Relaxed structures from a DFT study of the fcc Cu(111) / Zr-terminated CuAl2-type Zr2Si(110) junction

They can include metastable forms and reference structures, such as a clean host or a free molecule. Learned potentials proposed many of the starting structures, and made any amorphous part.

The stack (Cu58Si18Zr30), relaxed in r2SCAN under constraints:
106
Lattice="9.1714 0 0 -4.6602 7.9847 0 0 0 35" pbc="T T F"
Cu 5.351 0.196 6.5
Cu 2.876 0.81 6.5
Cu 0.401 1.424 6.5
Cu 7.097 2.038 6.5
Cu 4.622 2.653 6.5
Cu 2.147 3.267 6.5
Cu -0.328 3.881 6.5
Cu 6.369 4.495 6.5
Cu 3.894 5.109 6.5
Cu 1.419 5.724 6.5
Cu -1.056 6.338 6.5
Cu -3.531 6.952 6.5
Cu 3.166 7.566 6.5
Cu 1.456 0.402 8.552
Cu 8.153 1.016 8.552
Cu 5.678 1.631 8.552
Cu 3.203 2.245 8.552
Cu 0.728 2.859 8.552
Cu -1.747 3.473 8.552
Cu 4.949 4.087 8.552
Cu 2.475 4.702 8.552
Cu 0 5.316 8.552
Cu -2.475 5.93 8.552
Cu 4.221 6.544 8.552
Cu 1.746 7.159 8.552
Cu -0.729 7.773 8.552
Cu 3.504 3.68 10.547
Cu 5.297 5.47 10.538
Cu 0.117 0.003 10.602
Cu 6.767 0.576 10.624
Cu 4.241 1.211 10.599
Cu 1.801 1.871 10.618
Cu -0.681 2.45 10.627
Cu 5.986 2.991 10.611
Cu 1.004 4.367 10.57
Cu -1.457 4.899 10.63
Cu 2.823 6.169 10.569
Cu 0.328 6.776 10.61
Cu -2.117 7.356 10.586
Cu 3.867 5.11 12.524
Cu 4.286 2.652 12.65
Cu 1.981 3.54 12.575
Cu -3.412 6.683 12.571
Cu 5.261 0.324 12.688
Cu 2.754 0.718 12.705
Cu 0.448 1.524 12.723
Cu 7.133 1.929 12.7
Cu -0.458 3.905 12.701
Cu 6.209 4.234 12.689
Cu 1.515 6.007 12.675
Cu -0.979 6.317 12.7
Cu 3.432 7.562 12.672
Cu 6.775 0.009 14.615
Cu 5.594 2.248 14.608
Cu 2.279 2.408 14.59
Cu 0.915 4.744 14.618
Cu -2.364 5.5 14.623
Cu -3.724 7.821 14.588
Zr -0.697 2.433 15.223
Zr 3.859 5.119 15.194
Zr -0.757 7.809 15.216
Si 3.901 2.473 16.332
Si 6.173 3.814 16.302
Si -0.725 5.121 16.324
Si 1.543 6.425 16.303
Si 3.818 7.766 16.33
Si 1.603 1.127 16.418
Zr 6.188 1.128 17.179
Zr 1.582 3.781 17.168
Zr -3.035 6.459 17.169
Zr 3.186 1.062 18.65
Zr 0.018 1.194 18.648
Zr -1.445 3.729 18.628
Zr 4.603 3.861 18.629
Zr 3.113 6.38 18.629
Zr -0.011 6.512 18.629
Zr 6.187 1.129 20.13
Zr 1.577 3.789 20.128
Zr -3.035 6.452 20.128
Si 1.601 1.129 20.995
Si 3.884 2.463 20.996
Si 6.163 3.792 20.994
Si -0.729 5.121 20.993
Si 1.55 6.451 20.994
Si 3.829 7.779 20.996
Zr -0.705 2.459 21.868
Zr 3.856 5.121 21.868
Zr -0.754 7.783 21.868
Zr 5.449 2.392 23.345
Zr 2.313 2.527 23.345
Zr 0.838 5.053 23.345
Zr -2.298 5.189 23.345
Zr -3.772 7.715 23.345
Zr 2.263 7.85 23.345
Zr -0.705 2.459 24.822
Zr 3.856 5.121 24.822
Zr -0.754 7.783 24.822
Si 1.601 1.129 25.701
Si 3.881 2.459 25.701
Si 6.161 3.79 25.701
Si -0.73 5.121 25.701
Si 1.551 6.452 25.701
Si 3.831 7.783 25.701
Zr 6.186 1.129 26.58
Zr 1.576 3.79 26.58
Zr -3.035 6.452 26.58

The stack (Cu58Si18Zr30), relaxed in r2SCAN under constraints:
106
Lattice="9.1714 0 0 -4.6602 7.9847 0 0 0 35" pbc="T T F"
Cu 5.351 0.196 6.5
Cu 2.876 0.81 6.5
Cu 0.401 1.424 6.5
Cu 7.097 2.038 6.5
Cu 4.622 2.653 6.5
Cu 2.147 3.267 6.5
Cu -0.328 3.881 6.5
Cu 6.369 4.495 6.5
Cu 3.894 5.109 6.5
Cu 1.419 5.724 6.5
Cu -1.056 6.338 6.5
Cu -3.531 6.952 6.5
Cu 3.166 7.566 6.5
Cu 1.456 0.402 8.552
Cu 8.153 1.016 8.552
Cu 5.678 1.631 8.552
Cu 3.203 2.245 8.552
Cu 0.728 2.859 8.552
Cu -1.747 3.473 8.552
Cu 4.949 4.087 8.552
Cu 2.475 4.702 8.552
Cu 0 5.316 8.552
Cu -2.475 5.93 8.552
Cu 4.221 6.544 8.552
Cu 1.746 7.159 8.552
Cu -0.729 7.773 8.552
Cu 6.021 3.05 10.54
Cu 6.722 0.571 10.582
Cu 4.24 1.257 10.573
Cu 1.769 1.854 10.633
Cu -0.696 2.396 10.593
Cu 3.524 3.727 10.564
Cu 1.049 4.304 10.599
Cu -1.373 4.9 10.576
Cu 5.326 5.526 10.582
Cu 2.811 6.132 10.62
Cu 0.342 6.741 10.609
Cu -2.095 7.387 10.634
Cu -4.603 7.946 10.624
Cu 4.576 2.803 12.541
Cu 6.458 4.394 12.548
Cu 5.159 0.248 12.598
Cu 6.963 1.96 12.627
Cu 2.18 3.411 12.643
Cu -0.336 3.692 12.629
Cu 0.318 1.32 12.728
Cu 3.989 5.222 12.685
Cu 1.414 5.754 12.726
Cu -1.025 6.239 12.722
Cu -3.389 6.924 12.664
Cu 3.072 7.572 12.676
Cu 2.812 0.945 12.754
Cu 4.785 1.772 14.641
Cu 1.359 2.416 14.649
Cu 0.125 4.806 14.648
Cu 5.825 5.252 14.648
Cu 4.54 7.443 14.642
Cu 1.486 7.569 14.64
Zr 7.669 2.196 15.239
Zr 2.99 4.895 15.242
Zr -1.585 7.526 15.236
Si 3.065 2.215 16.33
Si 5.329 3.533 16.293
Si -1.58 4.869 16.334
Si 0.783 0.885 16.389
Si 0.718 6.216 16.427
Si 3.007 7.54 16.429
Zr 5.361 0.882 17.21
Zr 0.745 3.548 17.198
Zr 5.307 6.206 17.212
Zr 6.891 3.484 18.65
Zr 2.351 0.823 18.666
Zr 8.382 0.962 18.683
Zr 3.779 3.6 18.65
Zr 2.299 6.127 18.69
Zr -0.856 6.266 18.675
Zr 5.365 0.881 20.163
Zr 0.753 3.544 20.161
Zr 5.314 6.205 20.163
Si 0.784 0.883 21.03
Si 3.061 2.215 21.026
Si 5.34 3.542 21.024
Si -1.555 4.87 21.027
Si 0.726 6.203 21.03
Si 3.01 7.537 21.032
Zr 7.647 2.212 21.901
Zr 3.037 4.874 21.901
Zr -1.574 7.535 21.901
Zr 4.629 2.145 23.378
Zr 1.493 2.28 23.378
Zr 0.019 4.806 23.378
Zr 6.054 4.941 23.378
Zr 4.58 7.468 23.378
Zr 1.444 7.603 23.378
Zr 7.647 2.212 24.855
Zr 3.037 4.874 24.855
Zr -1.574 7.535 24.855
Si 0.781 0.881 25.734
Si 3.061 2.212 25.734
Si 5.342 3.543 25.734
Si -1.549 4.874 25.734
Si 0.731 6.205 25.734
Si 3.012 7.535 25.734
Zr 5.367 0.881 26.613
Zr 0.756 3.543 26.613
Zr 5.317 6.205 26.613

The stack (Cu59Si18Zr30), relaxed in r2SCAN under constraints:
107
Lattice="9.1714 0 0 -4.6602 7.9847 0 0 0 35" pbc="T T F"
Cu 5.351 0.196 6.5
Cu 2.876 0.81 6.5
Cu 0.401 1.424 6.5
Cu 7.097 2.038 6.5
Cu 4.622 2.653 6.5
Cu 2.147 3.267 6.5
Cu -0.328 3.881 6.5
Cu 6.369 4.495 6.5
Cu 3.894 5.109 6.5
Cu 1.419 5.724 6.5
Cu -1.056 6.338 6.5
Cu -3.531 6.952 6.5
Cu 3.166 7.566 6.5
Cu 1.456 0.402 8.552
Cu 8.153 1.016 8.552
Cu 5.678 1.631 8.552
Cu 3.203 2.245 8.552
Cu 0.728 2.859 8.552
Cu -1.747 3.473 8.552
Cu 4.949 4.087 8.552
Cu 2.475 4.702 8.552
Cu 0 5.316 8.552
Cu -2.475 5.93 8.552
Cu 4.221 6.544 8.552
Cu 1.746 7.159 8.552
Cu -0.729 7.773 8.552
Cu 5.257 5.532 10.517
Cu -2.088 7.372 10.542
Cu 0.032 0.028 10.55
Cu 6.711 0.612 10.594
Cu 4.28 1.225 10.623
Cu 1.804 1.835 10.638
Cu -0.688 2.426 10.639
Cu 6.002 3.032 10.576
Cu 3.541 3.69 10.635
Cu 1.056 4.282 10.639
Cu -1.41 4.882 10.573
Cu 2.783 6.136 10.606
Cu 0.345 6.726 10.626
Cu -3.498 7.003 12.426
Cu 6.223 4.499 12.485
Cu 3.142 7.644 12.568
Cu 5.314 0.106 12.713
Cu 2.921 0.746 12.676
Cu 7.02 2.027 12.715
Cu 4.548 2.674 12.733
Cu 2.154 3.301 12.714
Cu -0.427 3.833 12.681
Cu 3.865 5.226 12.69
Cu -1.104 6.26 12.655
Cu 0.429 1.422 12.78
Cu 1.37 5.691 12.778
Cu -2.856 5.886 14.465
Cu 4.566 7.314 14.465
Cu -2.128 3.715 14.568
Cu 5.511 1.489 14.716
Cu 2.124 1.846 14.719
Cu 0.885 4.068 14.728
Cu 2.057 7.174 14.72
Zr 3.797 4.262 15.301
Zr -0.788 1.618 15.446
Zr -0.683 6.998 15.35
Si 1.528 0.235 16.387
Si 3.814 1.625 16.445
Si 6.059 2.926 16.532
Si -0.773 4.28 16.461
Si 1.507 5.587 16.464
Si 3.713 6.903 16.532
Zr -3.095 5.594 17.24
Zr 6.101 0.275 17.335
Zr 1.514 2.921 17.308
Zr 3.092 0.209 18.747
Zr -0.018 0.337 18.757
Zr -1.5 2.87 18.771
Zr 4.515 2.998 18.784
Zr 3.045 5.516 18.787
Zr -0.082 5.662 18.764
Zr -3.102 5.594 20.235
Zr 6.117 0.27 20.271
Zr 1.508 2.931 20.264
Si 1.534 0.267 21.122
Si 3.808 1.597 21.127
Si 6.096 2.937 21.127
Si -0.799 4.266 21.126
Si 1.479 5.592 21.131
Si 3.77 6.926 21.125
Zr -0.773 1.601 21.999
Zr 3.788 4.263 21.999
Zr -0.822 6.924 21.999
Zr 5.381 1.534 23.476
Zr 2.245 1.669 23.476
Zr 0.771 4.195 23.476
Zr -2.365 4.33 23.476
Zr -3.84 6.857 23.476
Zr 2.196 6.992 23.476
Zr -0.773 1.601 24.953
Zr 3.788 4.263 24.953
Zr -0.822 6.924 24.953
Si 1.533 0.27 25.832
Si 3.813 1.601 25.832
Si 6.094 2.932 25.832
Si -0.797 4.263 25.832
Si 1.483 5.594 25.832
Si 3.763 6.924 25.832
Zr 6.118 0.27 26.712
Zr 1.508 2.932 26.712
Zr -3.103 5.594 26.712

The stack (Cu60Si18Zr30), relaxed in r2SCAN under constraints:
108
Lattice="9.1714 0 0 -4.6602 7.9847 0 0 0 35" pbc="T T F"
Cu 5.351 0.196 6.5
Cu 2.876 0.81 6.5
Cu 0.401 1.424 6.5
Cu 7.097 2.038 6.5
Cu 4.622 2.653 6.5
Cu 2.147 3.267 6.5
Cu -0.328 3.881 6.5
Cu 6.369 4.495 6.5
Cu 3.894 5.109 6.5
Cu 1.419 5.724 6.5
Cu -1.056 6.338 6.5
Cu -3.531 6.952 6.5
Cu 3.166 7.566 6.5
Cu 1.456 0.402 8.552
Cu 8.153 1.016 8.552
Cu 5.678 1.631 8.552
Cu 3.203 2.245 8.552
Cu 0.728 2.859 8.552
Cu -1.747 3.473 8.552
Cu 4.949 4.087 8.552
Cu 2.475 4.702 8.552
Cu 0 5.316 8.552
Cu -2.475 5.93 8.552
Cu 4.221 6.544 8.552
Cu 1.746 7.159 8.552
Cu -0.729 7.773 8.552
Cu 6.724 0.636 10.543
Cu 2.785 6.104 10.524
Cu -4.583 7.978 10.546
Cu 4.238 1.241 10.592
Cu 1.818 1.843 10.603
Cu -0.685 2.46 10.594
Cu 6.007 3.064 10.637
Cu 3.53 3.65 10.598
Cu 1.065 4.271 10.624
Cu -1.414 4.921 10.635
Cu 5.284 5.516 10.606
Cu 0.315 6.748 10.601
Cu -2.137 7.362 10.659
Cu 3.138 7.531 12.416
Cu 5.298 0.289 12.55
Cu 0.454 1.416 12.563
Cu 3.772 5.069 12.555
Cu 1.349 5.722 12.646
Cu 7.106 2.04 12.704
Cu 4.593 2.666 12.743
Cu -0.364 3.905 12.677
Cu 6.341 4.493 12.695
Cu -3.591 6.925 12.726
Cu 2.845 0.784 12.763
Cu 2.074 3.271 12.795
Cu -1.095 6.361 12.805
Cu 8.347 0.724 14.388
Cu 1.77 7.36 14.374
Cu 3.908 6.397 14.547
Cu 4.844 4.311 14.621
Cu 3.175 2.198 14.806
Cu 0.209 2.766 14.759
Cu -1.412 4.759 14.786
Cu -0.464 7.893 14.785
Zr 6.194 2.186 15.475
Zr 1.609 4.902 15.489
Zr -3.033 7.638 15.485
Si 8.522 1 16.635
Si 1.594 2.291 16.627
Si 3.883 3.583 16.632
Si 6.145 4.909 16.554
Si -0.756 6.27 16.554
Si 1.464 7.583 16.62
Zr 3.869 0.937 17.439
Zr -0.709 3.63 17.41
Zr 3.843 6.274 17.356
Zr 0.883 0.875 18.893
Zr 6.911 0.999 18.871
Zr 5.446 3.535 18.889
Zr 2.307 3.68 18.901
Zr 0.803 6.191 18.88
Zr -2.319 6.314 18.873
Zr 3.89 0.937 20.384
Zr -0.719 3.599 20.377
Zr 3.841 6.263 20.352
Si 8.474 0.935 21.241
Si 1.586 2.271 21.247
Si 3.871 3.605 21.248
Si 6.145 4.933 21.246
Si -0.749 6.26 21.243
Si 1.54 7.591 21.239
Zr 6.171 2.269 22.118
Zr 1.56 4.931 22.118
Zr -3.05 7.593 22.118
Zr 3.153 2.202 23.595
Zr 0.017 2.337 23.595
Zr -1.457 4.863 23.595
Zr 4.578 4.999 23.595
Zr 3.104 7.525 23.595
Zr -0.032 7.66 23.595
Zr 6.171 2.269 25.072
Zr 1.56 4.931 25.072
Zr -3.05 7.593 25.072
Si 8.476 0.939 25.951
Si 1.585 2.269 25.951
Si 3.866 3.6 25.951
Si 6.146 4.931 25.951
Si -0.745 6.262 25.951
Si 1.536 7.593 25.951
Zr 3.89 0.939 26.83
Zr -0.72 3.6 26.83
Zr 3.841 6.262 26.83

The stack (Cu57Si18Zr30), relaxed in r2SCAN under constraints:
105
Lattice="9.1714 0 0 -4.6602 7.9847 0 0 0 35" pbc="T T F"
Cu 5.351 0.196 6.5
Cu 2.876 0.81 6.5
Cu 0.401 1.424 6.5
Cu 7.097 2.038 6.5
Cu 4.622 2.653 6.5
Cu 2.147 3.267 6.5
Cu -0.328 3.881 6.5
Cu 6.369 4.495 6.5
Cu 3.894 5.109 6.5
Cu 1.419 5.724 6.5
Cu -1.056 6.338 6.5
Cu -3.531 6.952 6.5
Cu 3.166 7.566 6.5
Cu 1.456 0.402 8.552
Cu 8.153 1.016 8.552
Cu 5.678 1.631 8.552
Cu 3.203 2.245 8.552
Cu 0.728 2.859 8.552
Cu -1.747 3.473 8.552
Cu 4.949 4.087 8.552
Cu 2.475 4.702 8.552
Cu 0 5.316 8.552
Cu -2.475 5.93 8.552
Cu 4.221 6.544 8.552
Cu 1.746 7.159 8.552
Cu -0.729 7.773 8.552
Cu 1.1 4.325 10.547
Cu 0.04 0.034 10.64
Cu 6.723 0.623 10.604
Cu 4.238 1.185 10.604
Cu 1.748 1.825 10.56
Cu -0.681 2.466 10.631
Cu 5.988 3.066 10.616
Cu 3.556 3.642 10.552
Cu -1.419 4.907 10.59
Cu 5.293 5.508 10.586
Cu 2.852 6.153 10.596
Cu 0.346 6.732 10.612
Cu -2.172 7.336 10.581
Cu 2.122 3.216 12.529
Cu 2.618 0.772 12.579
Cu -0.223 4.041 12.565
Cu 3.911 4.951 12.58
Cu 5.321 0.16 12.681
Cu 7.03 2.103 12.659
Cu 4.519 2.506 12.699
Cu 6.406 4.511 12.7
Cu 1.552 5.715 12.674
Cu -1.141 6.405 12.662
Cu -3.694 6.91 12.676
Cu 3.11 7.661 12.666
Cu 0.263 1.568 12.961
Cu 3.811 0.775 14.607
Cu -1.114 3.374 14.584
Cu 4.954 3.938 14.617
Cu 3.637 6.2 14.578
Cu 0.336 6.517 14.61
Zr 6.658 0.953 15.174
Zr 2.013 3.652 15.16
Zr -2.576 6.302 15.188
Si 2.027 0.994 16.221
Si 4.345 2.331 16.3
Si 6.577 3.645 16.347
Si -0.291 4.953 16.285
Si 1.989 6.285 16.309
Si 4.308 7.681 16.261
Zr -0.258 2.31 17.094
Zr 4.293 4.997 17.144
Zr -0.31 7.64 17.148
Zr 5.897 2.234 18.613
Zr 2.767 2.367 18.589
Zr 1.281 4.892 18.598
Zr -1.847 5.044 18.604
Zr -3.316 7.574 18.582
Zr 2.72 7.692 18.594
Zr -0.253 2.304 20.078
Zr 4.306 4.967 20.094
Zr -0.303 7.629 20.095
Si 2.05 0.975 20.954
Si 4.329 2.305 20.961
Si 6.615 3.636 20.961
Si -0.279 4.965 20.96
Si 2.002 6.297 20.956
Si 4.286 7.63 20.953
Zr 6.637 0.974 21.831
Zr 2.027 3.636 21.831
Zr -2.584 6.297 21.831
Zr 3.619 0.907 23.308
Zr 0.483 1.042 23.308
Zr -0.991 3.568 23.308
Zr 5.044 3.703 23.308
Zr 3.57 6.23 23.308
Zr 0.434 6.365 23.308
Zr 6.637 0.974 24.785
Zr 2.027 3.636 24.785
Zr -2.584 6.297 24.785
Si 2.051 0.974 25.665
Si 4.332 2.305 25.665
Si 6.612 3.636 25.665
Si -0.279 4.967 25.665
Si 2.002 6.297 25.665
Si 4.282 7.628 25.665
Zr -0.254 2.305 26.544
Zr 4.307 4.967 26.544
Zr -0.303 7.628 26.544

The stack (Cu61Si18Zr30), relaxed in r2SCAN under constraints:
109
Lattice="9.1714 0 0 -4.6602 7.9847 0 0 0 35" pbc="T T F"
Cu 5.351 0.196 6.5
Cu 2.876 0.81 6.5
Cu 0.401 1.424 6.5
Cu 7.097 2.038 6.5
Cu 4.622 2.653 6.5
Cu 2.147 3.267 6.5
Cu -0.328 3.881 6.5
Cu 6.369 4.495 6.5
Cu 3.894 5.109 6.5
Cu 1.419 5.724 6.5
Cu -1.056 6.338 6.5
Cu -3.531 6.952 6.5
Cu 3.166 7.566 6.5
Cu 1.456 0.402 8.552
Cu 8.153 1.016 8.552
Cu 5.678 1.631 8.552
Cu 3.203 2.245 8.552
Cu 0.728 2.859 8.552
Cu -1.747 3.473 8.552
Cu 4.949 4.087 8.552
Cu 2.475 4.702 8.552
Cu 0 5.316 8.552
Cu -2.475 5.93 8.552
Cu 4.221 6.544 8.552
Cu 1.746 7.159 8.552
Cu -0.729 7.773 8.552
Cu 6.023 3.049 10.549
Cu 6.742 0.612 10.628
Cu 4.265 1.192 10.561
Cu 1.784 1.844 10.582
Cu -0.705 2.472 10.615
Cu 3.521 3.697 10.57
Cu 1.047 4.318 10.622
Cu -1.38 4.923 10.587
Cu 5.271 5.511 10.568
Cu 2.799 6.142 10.641
Cu 0.346 6.749 10.645
Cu -2.129 7.334 10.586
Cu -4.616 7.979 10.606
Cu 4.596 2.63 12.497
Cu 6.408 4.465 12.517
Cu 2.843 0.755 12.578
Cu 0.309 1.485 12.62
Cu 2.128 3.335 12.609
Cu -3.533 6.9 12.6
Cu 5.284 0.186 12.702
Cu -0.355 3.858 12.749
Cu 3.874 5.125 12.707
Cu 3.131 7.615 12.692
Cu 7.027 2.047 12.768
Cu 1.426 5.748 12.795
Cu -1.042 6.307 12.764
Cu 3.221 2.218 14.439
Cu 5.124 3.921 14.441
Cu 1.332 0.456 14.473
Cu 5.442 1.555 14.727
Cu 0.992 2.866 14.745
Cu -2.565 5.717 14.663
Cu 4.279 6.733 14.671
Cu 0.071 5.114 14.831
Cu 1.71 7.318 14.8
Zr 7.795 2.237 15.615
Zr 2.931 4.803 15.668
Zr -1.147 7.632 15.668
Si 0.96 0.944 16.684
Si 5.476 3.546 16.681
Si -1.42 4.93 16.684
Si 3.178 7.527 16.679
Si 3.211 2.233 16.754
Si 0.894 6.23 16.801
Zr 5.473 6.238 17.398
Zr 5.566 0.916 17.541
Zr 0.862 3.562 17.546
Zr 2.496 0.833 18.988
Zr 8.547 0.952 18.967
Zr 7.056 3.52 18.968
Zr 3.937 3.64 18.984
Zr 2.473 6.153 19.01
Zr -0.698 6.304 19.01
Zr 5.529 0.909 20.484
Zr 0.905 3.563 20.486
Zr 5.473 6.229 20.454
Si 0.933 0.9 21.346
Si 3.218 2.237 21.345
Si 5.501 3.573 21.345
Si -1.402 4.895 21.349
Si 3.176 7.562 21.349
Si 0.887 6.229 21.352
Zr 7.803 2.236 22.223
Zr 3.193 4.898 22.223
Zr -1.418 7.559 22.223
Zr 4.786 2.169 23.7
Zr 1.65 2.304 23.7
Zr 0.175 4.83 23.7
Zr 6.211 4.965 23.7
Zr 4.736 7.492 23.7
Zr 1.6 7.627 23.7
Zr 7.803 2.236 25.177
Zr 3.193 4.898 25.177
Zr -1.418 7.559 25.177
Si 0.937 0.906 26.056
Si 3.218 2.236 26.056
Si 5.498 3.567 26.056
Si -1.393 4.898 26.056
Si 0.888 6.229 26.056
Si 3.168 7.559 26.056
Zr 5.523 0.906 26.935
Zr 0.913 3.567 26.935
Zr 5.473 6.229 26.935

The stack (Cu58Si18Zr30, net moment 2.4 μB), relaxed in r2SCAN under constraints:
106
Lattice="9.1714 0 0 -4.6602 7.9847 0 0 0 35" pbc="T T F"
Cu 5.351 0.196 6.5
Cu 2.876 0.81 6.5
Cu 0.401 1.424 6.5
Cu 7.097 2.038 6.5
Cu 4.622 2.653 6.5
Cu 2.147 3.267 6.5
Cu -0.328 3.881 6.5
Cu 6.369 4.495 6.5
Cu 3.894 5.109 6.5
Cu 1.419 5.724 6.5
Cu -1.056 6.338 6.5
Cu -3.531 6.952 6.5
Cu 3.166 7.566 6.5
Cu 1.456 0.402 8.552
Cu 8.153 1.016 8.552
Cu 5.678 1.631 8.552
Cu 3.203 2.245 8.552
Cu 0.728 2.859 8.552
Cu -1.747 3.473 8.552
Cu 4.949 4.087 8.552
Cu 2.475 4.702 8.552
Cu 0 5.316 8.552
Cu -2.475 5.93 8.552
Cu 4.221 6.544 8.552
Cu 1.746 7.159 8.552
Cu -0.729 7.773 8.552
Cu 3.504 3.68 10.548
Cu 5.297 5.47 10.539
Cu 0.117 0.003 10.602
Cu 6.767 0.576 10.624
Cu 4.242 1.211 10.6
Cu 1.802 1.87 10.619
Cu -0.68 2.449 10.628
Cu 5.987 2.991 10.611
Cu 1.005 4.366 10.57
Cu -1.456 4.898 10.63
Cu 2.824 6.168 10.57
Cu 0.329 6.776 10.61
Cu -2.117 7.356 10.586
Cu 3.868 5.11 12.528
Cu 1.982 3.539 12.577
Cu -3.41 6.682 12.573
Cu 5.262 0.323 12.689
Cu 2.756 0.717 12.707
Cu 0.449 1.523 12.724
Cu 7.134 1.928 12.701
Cu 4.288 2.651 12.651
Cu -0.457 3.905 12.702
Cu 6.21 4.234 12.691
Cu 1.515 6.005 12.677
Cu -0.978 6.317 12.701
Cu 3.433 7.561 12.674
Cu 6.776 0.007 14.616
Cu 5.597 2.247 14.609
Cu 2.281 2.407 14.592
Cu 0.913 4.742 14.619
Cu -2.358 5.5 14.625
Cu -3.721 7.82 14.589
Zr -0.694 2.431 15.224
Zr 3.863 5.117 15.197
Zr -0.755 7.807 15.217
Si 3.904 2.471 16.333
Si 6.177 3.812 16.304
Si -0.722 5.119 16.328
Si 1.545 6.423 16.305
Si 3.82 7.764 16.331
Si 1.606 1.124 16.42
Zr 6.192 1.125 17.182
Zr 1.585 3.779 17.17
Zr -3.032 6.457 17.172
Zr -1.442 3.728 18.632
Zr 4.608 3.857 18.632
Zr 3.116 6.379 18.632
Zr -0.006 6.508 18.634
Zr 3.19 1.061 18.654
Zr 0.022 1.19 18.653
Zr 6.192 1.126 20.135
Zr 1.582 3.786 20.132
Zr -3.03 6.45 20.132
Si 1.606 1.126 21.001
Si 3.889 2.461 21.002
Si 6.168 3.788 21
Si -0.724 5.118 20.999
Si 1.555 6.447 21
Si 3.834 7.775 21.002
Zr -0.699 2.456 21.879
Zr 3.861 5.118 21.879
Zr -0.749 7.78 21.879
Zr 5.454 2.389 23.356
Zr 2.318 2.524 23.356
Zr 0.844 5.05 23.356
Zr -2.292 5.186 23.356
Zr -3.767 7.712 23.356
Zr 2.269 7.847 23.356
Zr -0.699 2.456 24.833
Zr 3.861 5.118 24.833
Zr -0.749 7.78 24.833
Si 1.606 1.126 25.712
Si 3.886 2.456 25.712
Si 6.167 3.787 25.712
Si -0.724 5.118 25.712
Si 1.556 6.449 25.712
Si 3.837 7.78 25.712
Zr 6.191 1.126 26.591
Zr 1.581 3.787 26.591
Zr -3.03 6.449 26.591

The stack (Cu58Si18Zr30, net moment 2.4 μB), relaxed in r2SCAN under constraints:
106
Lattice="9.1714 0 0 -4.6602 7.9847 0 0 0 35" pbc="T T F"
Cu 5.351 0.196 6.5
Cu 2.876 0.81 6.5
Cu 0.401 1.424 6.5
Cu 7.097 2.038 6.5
Cu 4.622 2.653 6.5
Cu 2.147 3.267 6.5
Cu -0.328 3.881 6.5
Cu 6.369 4.495 6.5
Cu 3.894 5.109 6.5
Cu 1.419 5.724 6.5
Cu -1.056 6.338 6.5
Cu -3.531 6.952 6.5
Cu 3.166 7.566 6.5
Cu 1.456 0.402 8.552
Cu 8.153 1.016 8.552
Cu 5.678 1.631 8.552
Cu 3.203 2.245 8.552
Cu 0.728 2.859 8.552
Cu -1.747 3.473 8.552
Cu 4.949 4.087 8.552
Cu 2.475 4.702 8.552
Cu 0 5.316 8.552
Cu -2.475 5.93 8.552
Cu 4.221 6.544 8.552
Cu 1.746 7.159 8.552
Cu -0.729 7.773 8.552
Cu 6.018 3.051 10.541
Cu 6.718 0.571 10.582
Cu 4.237 1.257 10.573
Cu 1.766 1.854 10.634
Cu -0.699 2.396 10.593
Cu 3.521 3.727 10.564
Cu 1.046 4.304 10.599
Cu -1.376 4.9 10.576
Cu 5.323 5.526 10.582
Cu 2.808 6.132 10.62
Cu 0.339 6.741 10.609
Cu -2.099 7.387 10.634
Cu -4.607 7.945 10.625
Cu 4.57 2.804 12.542
Cu 6.452 4.394 12.55
Cu 5.151 0.249 12.599
Cu 6.956 1.959 12.628
Cu 2.174 3.411 12.644
Cu -0.342 3.691 12.629
Cu 0.31 1.319 12.728
Cu 3.981 5.222 12.685
Cu 1.406 5.754 12.727
Cu -1.032 6.239 12.722
Cu -3.396 6.924 12.666
Cu 3.064 7.572 12.676
Cu 2.804 0.946 12.755
Cu 4.768 1.772 14.643
Cu 1.345 2.418 14.65
Cu 0.11 4.806 14.649
Cu 5.809 5.251 14.65
Cu 4.527 7.444 14.644
Cu 1.472 7.568 14.641
Zr 7.654 2.197 15.24
Zr 2.974 4.895 15.242
Zr -1.601 7.526 15.236
Si 3.047 2.215 16.333
Si 5.31 3.534 16.296
Si -1.599 4.87 16.336
Si 0.766 0.886 16.391
Si 0.699 6.217 16.429
Si 2.989 7.54 16.429
Zr 5.342 0.883 17.213
Zr 0.726 3.548 17.203
Zr 5.288 6.206 17.216
Zr 2.328 0.826 18.671
Zr 8.36 0.963 18.686
Zr 6.869 3.487 18.654
Zr 3.758 3.6 18.654
Zr 2.276 6.131 18.694
Zr -0.877 6.266 18.678
Zr 5.34 0.883 20.167
Zr 0.728 3.546 20.166
Zr 5.289 6.208 20.168
Si 0.758 0.886 21.037
Si 3.036 2.218 21.033
Si 5.314 3.545 21.031
Si -1.58 4.872 21.034
Si 0.7 6.206 21.037
Si 2.985 7.54 21.038
Zr 7.62 2.215 21.913
Zr 3.009 4.876 21.913
Zr -1.601 7.538 21.913
Zr 4.602 2.147 23.39
Zr 1.466 2.282 23.39
Zr -0.008 4.809 23.39
Zr 6.027 4.944 23.39
Zr 4.552 7.471 23.39
Zr 1.416 7.606 23.39
Zr 7.62 2.215 24.867
Zr 3.009 4.876 24.867
Zr -1.601 7.538 24.867
Si 0.754 0.884 25.746
Si 3.034 2.215 25.746
Si 5.315 3.546 25.746
Si -1.576 4.876 25.746
Si 0.704 6.207 25.746
Si 2.984 7.538 25.746
Zr 5.339 0.884 26.626
Zr 0.729 3.546 26.626
Zr 5.29 6.207 26.626
